Relaxed structures: Al3Sc(111) on Al-ended Nb2AlC(0001) (211 MAX structure)

The metal film is strained to fit the substrate, and the learned potential PET-MAD placed it. DFT then relaxed the substrate's upper half and the film's two nearest planes, with the rest of the film rigid.

The substrate's slab alone (26 Al, 26 C and 52 Nb atoms), relaxed in r2SCAN+rVV10:
104
Lattice="-10.8464 2.6838 0 3.099 -10.7351 0 0 0 32.2395" pbc="T T F"
Nb -3.098 -8.944 5.5
Nb 0.001 -8.944 5.5
Nb -7.746 -6.26 5.5
Nb -4.647 -6.26 5.5
Nb -1.548 -6.26 5.5
Nb 1.551 -6.26 5.5
Nb -6.197 -3.577 5.5
Nb -3.098 -3.577 5.5
Nb 0.001 -3.577 5.5
Nb -7.746 -0.893 5.5
Nb -4.647 -0.893 5.5
Nb -1.548 -0.893 5.5
Nb -9.296 1.791 5.5
C -7.746 -8.05 6.677
C -4.647 -8.05 6.677
C -1.549 -8.05 6.677
C 1.55 -8.05 6.677
C -6.197 -5.366 6.677
C -3.098 -5.366 6.677
C 0.001 -5.366 6.677
C -7.746 -2.682 6.677
C -4.647 -2.682 6.677
C -1.549 -2.682 6.677
C -9.296 0.002 6.677
C -6.197 0.002 6.677
C -3.098 0.002 6.677
Nb 1.55 -9.839 7.939
Nb -6.198 -7.155 7.939
Nb -3.099 -7.155 7.939
Nb 0 -7.155 7.939
Nb -7.747 -4.471 7.939
Nb -4.648 -4.471 7.939
Nb -1.549 -4.471 7.939
Nb -9.296 -1.787 7.939
Nb -6.197 -1.787 7.939
Nb -3.099 -1.787 7.939
Nb 0 -1.787 7.939
Nb -7.747 0.896 7.939
Nb -4.648 0.896 7.939
Al -3.099 -8.946 10.19
Al 0 -8.946 10.19
Al -7.747 -6.262 10.19
Al -4.648 -6.262 10.19
Al -1.55 -6.262 10.19
Al 1.55 -6.262 10.19
Al -6.198 -3.578 10.19
Al -3.099 -3.578 10.19
Al 0 -3.578 10.19
Al -7.747 -0.895 10.19
Al -4.648 -0.895 10.19
Al -1.55 -0.895 10.19
Al -9.297 1.789 10.19
Nb 1.549 -9.841 12.423
Nb -6.198 -7.157 12.423
Nb -3.099 -7.157 12.423
Nb 0 -7.157 12.423
Nb -7.747 -4.473 12.423
Nb -4.648 -4.473 12.423
Nb -1.55 -4.473 12.423
Nb -9.297 -1.789 12.423
Nb -6.198 -1.789 12.423
Nb -3.099 -1.789 12.423
Nb 0 -1.789 12.423
Nb -7.747 0.895 12.423
Nb -4.648 0.895 12.423
C -4.647 -8.052 13.669
C -1.548 -8.052 13.669
C 1.551 -8.052 13.669
C -6.197 -5.368 13.669
C -3.098 -5.368 13.669
C 0.001 -5.368 13.669
C -7.746 -2.684 13.669
C -4.647 -2.684 13.669
C -1.548 -2.684 13.669
C -9.296 0 13.669
C -6.197 0 13.669
C -3.098 -0.001 13.669
C 0.001 0 13.669
Nb -3.096 -8.947 14.922
Nb 0.003 -8.947 14.922
Nb -7.745 -6.263 14.922
Nb -4.646 -6.263 14.922
Nb -1.547 -6.263 14.922
Nb 1.552 -6.263 14.922
Nb -6.195 -3.58 14.922
Nb -3.096 -3.58 14.922
Nb 0.003 -3.58 14.922
Nb -7.745 -0.896 14.922
Nb -4.646 -0.896 14.922
Nb -1.547 -0.896 14.922
Nb -9.294 1.788 14.922
Al 1.55 -9.841 17.129
Al -6.198 -7.157 17.129
Al -3.099 -7.157 17.129
Al 0 -7.157 17.129
Al -7.747 -4.473 17.129
Al -4.648 -4.473 17.129
Al -1.549 -4.473 17.129
Al -9.297 -1.789 17.129
Al -6.198 -1.789 17.129
Al -3.099 -1.789 17.129
Al 0 -1.789 17.129
Al -7.747 0.894 17.129
Al -4.648 0.894 17.129

The strained film alone (48 Al and 16 Sc atoms), relaxed in r2SCAN+rVV10:
64
Lattice="-10.8464 2.6838 0 3.099 -10.7351 0 0 0 32.2395" pbc="T T F"
Al 0.073 -8.34 19.208
Al -5.35 -6.998 19.208
Al -0.697 -5.676 19.208
Al -3.428 -5 19.209
Al -6.12 -4.334 19.208
Al -8.851 -3.658 19.209
Al -1.477 -2.973 19.208
Al -6.9 -1.631 19.208
Al -2.246 -0.308 19.208
Al -4.977 0.367 19.209
Al -7.669 1.034 19.208
Al -10.401 1.709 19.209
Sc -2.641 -7.681 19.414
Sc -8.065 -6.339 19.414
Sc -4.191 -2.313 19.414
Sc -9.614 -0.971 19.414
Al 1.6 -7.886 21.71
Al -1.066 -7.226 21.71
Al -3.824 -6.544 21.71
Al -6.489 -5.885 21.71
Al 0.838 -5.248 21.709
Al -4.585 -3.906 21.709
Al 0.05 -2.519 21.71
Al -2.616 -1.859 21.71
Al -5.373 -1.177 21.71
Al -8.039 -0.517 21.71
Al -0.711 0.119 21.709
Al -6.134 1.461 21.709
Sc -1.867 -4.55 21.765
Sc -7.29 -3.208 21.765
Sc -3.416 0.817 21.765
Sc -8.839 2.159 21.765
Al 1.231 -9.47 24.134
Al -1.481 -8.799 24.134
Al -4.192 -8.128 24.134
Al -6.904 -7.457 24.134
Sc 0.456 -6.786 24.134
Al -2.255 -6.115 24.134
Sc -4.967 -5.444 24.134
Al -7.678 -4.773 24.134
Al -0.318 -4.102 24.134
Al -3.03 -3.431 24.134
Al -5.742 -2.76 24.134
Al -8.453 -2.089 24.134
Sc -1.093 -1.418 24.134
Al -3.805 -0.747 24.134
Sc -6.516 -0.076 24.134
Al -9.228 0.595 24.134
Al 0.069 -8.351 26.489
Sc -2.643 -7.68 26.489
Al -5.354 -7.009 26.489
Sc -8.066 -6.338 26.489
Al -0.706 -5.668 26.489
Al -3.417 -4.997 26.489
Al -6.129 -4.326 26.489
Al -8.841 -3.655 26.489
Al -1.481 -2.984 26.489
Sc -4.192 -2.313 26.489
Al -6.904 -1.642 26.489
Sc -9.615 -0.971 26.489
Al -2.255 -0.3 26.489
Al -4.967 0.371 26.489
Al -7.678 1.042 26.489
Al -10.39 1.713 26.489
